Relaxed structures: Fm-3m Rb2O(111) on P21/m Bi2In4S9(100)

7 cells of Rb2O(111) on 2 of Bi2In4S9(100), with [1-21] along [010]; the film is strained by −2.1% and −4.4% in the plane and +5.5% along its normal. The learned potential PET-MAD placed the film on the substrate, for up to three pairs of terminations. DFT then relaxed up to 6 Å on each side of the interface, with the rest of the substrate held and the rest of the film rigid, and the same atoms of each slab alone.

The interface (16 Bi, 32 In, 35 O, 70 Rb and 72 S atoms), relaxed in r2SCAN+rVV10:
225
Lattice="-7.8496 0 0 -3.9248 -16.2439 0 0 0 60.48" pbc="T T F"
S -8.845 -10.693 7.307
S -4.92 -10.693 7.307
S -6.899 -6.982 7.646
S -2.974 -6.982 7.646
In -8.861 -8.28 8.282
In -4.936 -8.28 8.282
In -6.884 -11.295 8.719
In -2.959 -11.295 8.719
S -10.804 -13.642 9.424
S -6.879 -13.642 9.424
S -6.875 -9.266 10.157
S -2.95 -9.266 10.157
S -4.909 -0.296 11.034
S -0.984 -0.296 11.034
In -8.841 -13.964 11.057
In -4.916 -13.964 11.057
S -8.828 -11.811 12.392
S -4.904 -11.811 12.392
In -6.863 -10.223 12.473
In -2.938 -10.223 12.473
Bi -6.867 -6.047 12.591
Bi -2.942 -6.047 12.591
Bi -6.869 -0.708 12.845
Bi -2.944 -0.708 12.845
S -8.831 -4.253 12.926
S -4.906 -4.253 12.926
S -8.829 -8.283 12.976
S -4.904 -8.283 12.976
S -10.793 -14.397 13.061
S -6.869 -14.397 13.061
S -4.906 -0.177 15.027
S -0.981 -0.177 15.027
S -6.868 -10.425 15.103
S -2.944 -10.425 15.103
Bi -8.831 -13.839 15.211
Bi -4.906 -13.839 15.211
S -6.868 -6.299 15.159
S -2.944 -6.299 15.159
Bi -8.831 -8.652 15.549
Bi -4.906 -8.652 15.549
In -8.831 -4.434 15.6
In -4.906 -4.434 15.6
S -6.868 -2.831 15.707
S -2.944 -2.831 15.707
S -10.793 -14.321 17.021
S -6.868 -14.321 17.021
In -6.868 -0.675 16.993
In -2.944 -0.675 16.993
S -8.831 -5.011 18.116
S -4.906 -5.011 18.116
S -8.831 -11.513 18.199
S -4.906 -11.513 18.199
S -6.868 -8.33 18.17
S -2.944 -8.33 18.17
S -4.906 -0.841 18.635
S -0.981 -0.841 18.635
In -10.793 -12.396 19.427
In -6.868 -12.396 19.427
In -6.868 -6.143 19.508
In -2.944 -6.143 19.508
In -8.831 -9.268 19.67
In -4.906 -9.268 19.67
In -4.906 -3.015 19.751
In -0.981 -3.015 19.751
S -10.793 -14.57 20.543
S -6.868 -14.57 20.543
S -8.831 -7.081 21.008
S -4.906 -7.081 21.008
S -6.868 -3.898 20.979
S -2.944 -3.898 20.979
S -6.868 -10.399 21.062
S -2.944 -10.399 21.062
In -8.831 -14.736 22.185
In -4.906 -14.736 22.185
S -4.906 -1.09 22.157
S -0.981 -1.09 22.157
S -8.831 -12.581 23.471
S -4.906 -12.581 23.471
In -6.868 -10.977 23.578
In -2.944 -10.977 23.578
Bi -6.868 -6.759 23.629
Bi -2.944 -6.759 23.629
S -8.831 -9.112 24.019
S -4.906 -9.112 24.019
Bi -6.868 -1.572 23.967
Bi -2.944 -1.572 23.967
S -8.831 -4.986 24.075
S -4.906 -4.986 24.075
S -10.793 -15.234 24.151
S -6.868 -15.234 24.151
S -4.908 -1.142 26.148
S -0.986 -1.127 26.146
S -6.858 -7.178 26.216
S -2.946 -7.176 26.214
Bi -8.837 -14.764 26.296
Bi -4.913 -14.753 26.295
S -6.864 -11.189 26.279
S -2.943 -11.188 26.279
Bi -8.824 -9.408 26.615
Bi -4.901 -9.411 26.623
In -8.792 -5.334 26.646
In -4.863 -5.26 26.657
S -6.868 -3.819 27.369
S -2.882 -3.817 27.386
S -10.804 -15.079 28.14
S -6.878 -15.074 28.142
In -6.917 -1.389 28.151
In -2.981 -1.384 28.157
S -8.914 -6.476 28.998
S -4.979 -6.339 28.975
S -4.962 -1.735 29.836
S -1.028 -1.742 29.847
In -1.147 -4.202 30.084
In -5.071 -4.168 30.176
In -3.196 -7.216 30.733
In -7.143 -7.233 30.776
S -5.199 -8.607 31.369
S -3.068 -4.751 31.649
S -7.039 -4.76 31.654
S -9.141 -8.408 31.767
Rb -1.025 -2.033 34.021
Rb -8.748 -15.716 34.144
Rb -4.78 -13.24 34.228
Rb -8.736 -10.747 34.212
Rb -8.887 -6.261 34.364
Rb -4.918 -4.076 34.382
Rb -4.796 -8.645 34.538
O -11.264 -15.557 35.473
O -7.311 -13.365 35.507
O -3.535 -1.718 35.493
O -3.45 -10.997 35.638
O -3.549 -6.315 35.749
O -7.523 -3.974 35.661
O -7.421 -8.706 35.757
Rb -6.038 -15.702 36.309
Rb -9.932 -13.287 36.361
Rb -6.196 -1.655 36.42
Rb -6.124 -11.046 36.515
Rb -6.216 -6.33 36.549
Rb -2.177 -8.651 36.589
Rb -2.271 -3.984 36.577
Rb -11.323 -15.574 38.5
Rb -7.38 -13.371 38.509
Rb -3.457 -11.027 38.526
Rb -7.404 -3.987 38.548
Rb -3.507 -1.644 38.51
Rb -7.376 -8.69 38.581
Rb -3.494 -6.341 38.569
O -6.086 -15.625 39.61
O -10.011 -13.305 39.61
O -6.086 -10.984 39.61
O -2.162 -8.664 39.61
O -6.086 -6.343 39.61
O -2.162 -4.022 39.61
O -6.086 -1.702 39.61
Rb -8.705 -15.626 40.63
Rb -4.78 -13.305 40.63
Rb -8.705 -10.984 40.63
Rb -4.78 -8.664 40.63
Rb -8.705 -6.343 40.63
Rb -4.78 -4.023 40.63
Rb -0.856 -1.702 40.63
Rb -6.082 -15.624 42.664
Rb -10.007 -13.304 42.664
Rb -6.082 -10.983 42.664
Rb -2.158 -8.663 42.664
Rb -6.082 -6.342 42.664
Rb -2.158 -4.022 42.664
Rb -6.082 -1.701 42.664
O -8.703 -15.625 43.693
O -4.778 -13.305 43.693
O -8.703 -10.984 43.693
O -4.778 -8.664 43.693
O -8.703 -6.343 43.693
O -4.778 -4.022 43.693
O -0.853 -1.702 43.693
Rb -11.322 -15.626 44.713
Rb -7.397 -13.305 44.713
Rb -3.472 -10.984 44.713
Rb -7.397 -8.664 44.713
Rb -3.472 -6.343 44.713
Rb -7.397 -4.023 44.713
Rb -3.472 -1.702 44.713
Rb -8.699 -15.624 46.747
Rb -4.774 -13.304 46.747
Rb -8.699 -10.983 46.747
Rb -4.774 -8.663 46.747
Rb -8.699 -6.342 46.747
Rb -4.774 -4.022 46.747
Rb -0.849 -1.701 46.747
O -11.319 -15.625 47.776
O -7.395 -13.305 47.776
O -3.47 -10.984 47.776
O -7.395 -8.664 47.776
O -3.47 -6.343 47.776
O -7.395 -4.022 47.776
O -3.47 -1.702 47.776
Rb -6.077 -15.625 48.828
Rb -10.002 -13.305 48.828
Rb -6.078 -10.984 48.828
Rb -2.153 -8.664 48.828
Rb -6.077 -6.343 48.828
Rb -2.153 -4.022 48.828
Rb -6.077 -1.702 48.828
Rb -11.276 -15.624 50.883
Rb -7.351 -13.303 50.883
Rb -3.426 -10.983 50.883
Rb -7.351 -8.662 50.883
Rb -3.426 -6.342 50.883
Rb -7.351 -4.021 50.883
Rb -3.426 -1.7 50.883
O -6.054 -15.624 51.887
O -9.979 -13.303 51.887
O -6.054 -10.983 51.887
O -2.13 -8.662 51.887
O -6.054 -6.342 51.887
O -2.13 -4.021 51.887
O -6.054 -1.7 51.887
Rb -8.649 -15.629 53.114
Rb -4.724 -13.309 53.114
Rb -8.649 -10.988 53.114
Rb -4.724 -8.668 53.114
Rb -8.649 -6.347 53.114
Rb -4.724 -4.027 53.114
Rb -0.799 -1.706 53.114

The strained slab of Fm-3m Rb2O(111) alone (35 O and 70 Rb atoms), relaxed in r2SCAN+rVV10:
105
Lattice="-7.8496 0 0 -3.9248 -16.2439 0 0 0 32" pbc="T T F"
Rb -8.748 -15.632 6.673
Rb -4.824 -13.312 6.673
Rb -8.748 -10.991 6.673
Rb -4.824 -8.671 6.673
Rb -8.748 -6.35 6.673
Rb -4.824 -4.029 6.673
Rb -0.899 -1.709 6.673
O -11.346 -15.632 7.824
O -7.421 -13.311 7.824
O -3.496 -10.99 7.824
O -7.421 -8.67 7.824
O -3.496 -6.349 7.824
O -7.421 -4.029 7.824
O -3.496 -1.708 7.824
Rb -6.118 -15.631 8.842
Rb -10.043 -13.311 8.842
Rb -6.118 -10.99 8.842
Rb -2.193 -8.67 8.842
Rb -6.118 -6.349 8.842
Rb -2.193 -4.029 8.842
Rb -6.118 -1.708 8.842
Rb -11.316 -15.63 10.883
Rb -7.391 -13.309 10.883
Rb -3.466 -10.989 10.883
Rb -7.391 -8.668 10.883
Rb -3.466 -6.348 10.883
Rb -7.391 -4.027 10.883
Rb -3.466 -1.707 10.883
O -6.077 -15.629 11.917
O -10.002 -13.309 11.917
O -6.077 -10.988 11.917
O -2.152 -8.667 11.917
O -6.077 -6.347 11.917
O -2.152 -4.026 11.917
O -6.077 -1.706 11.917
Rb -8.696 -15.629 12.937
Rb -4.771 -13.309 12.937
Rb -8.696 -10.988 12.937
Rb -4.771 -8.668 12.937
Rb -8.696 -6.347 12.937
Rb -4.771 -4.027 12.937
Rb -0.846 -1.706 12.937
Rb -6.073 -15.628 14.971
Rb -9.998 -13.308 14.971
Rb -6.073 -10.987 14.971
Rb -2.148 -8.667 14.971
Rb -6.073 -6.346 14.971
Rb -2.148 -4.025 14.971
Rb -6.073 -1.705 14.971
O -8.693 -15.629 16
O -4.768 -13.309 16
O -8.693 -10.988 16
O -4.768 -8.667 16
O -8.693 -6.347 16
O -4.768 -4.026 16
O -0.844 -1.706 16
Rb -11.312 -15.629 17.02
Rb -7.387 -13.309 17.02
Rb -3.462 -10.988 17.02
Rb -7.387 -8.668 17.02
Rb -3.462 -6.347 17.02
Rb -7.387 -4.027 17.02
Rb -3.462 -1.706 17.02
Rb -8.689 -15.628 19.055
Rb -4.764 -13.308 19.055
Rb -8.689 -10.987 19.055
Rb -4.765 -8.667 19.055
Rb -8.689 -6.346 19.055
Rb -4.764 -4.025 19.055
Rb -0.84 -1.705 19.055
O -11.31 -15.629 20.083
O -7.385 -13.309 20.083
O -3.46 -10.988 20.083
O -7.385 -8.667 20.083
O -3.46 -6.347 20.083
O -7.385 -4.026 20.083
O -3.46 -1.706 20.083
Rb -6.068 -15.629 21.135
Rb -9.993 -13.309 21.135
Rb -6.068 -10.988 21.135
Rb -2.143 -8.667 21.135
Rb -6.068 -6.347 21.135
Rb -2.143 -4.026 21.135
Rb -6.068 -1.706 21.135
Rb -11.266 -15.628 23.191
Rb -7.341 -13.307 23.191
Rb -3.416 -10.986 23.191
Rb -7.341 -8.666 23.191
Rb -3.416 -6.345 23.191
Rb -7.341 -4.025 23.191
Rb -3.416 -1.704 23.191
O -6.045 -15.628 24.194
O -9.97 -13.307 24.194
O -6.045 -10.987 24.194
O -2.12 -8.666 24.194
O -6.045 -6.346 24.194
O -2.12 -4.025 24.194
O -6.045 -1.704 24.194
Rb -8.639 -15.633 25.421
Rb -4.715 -13.313 25.421
Rb -8.639 -10.992 25.421
Rb -4.715 -8.671 25.421
Rb -8.639 -6.351 25.421
Rb -4.715 -4.03 25.421
Rb -0.79 -1.71 25.421
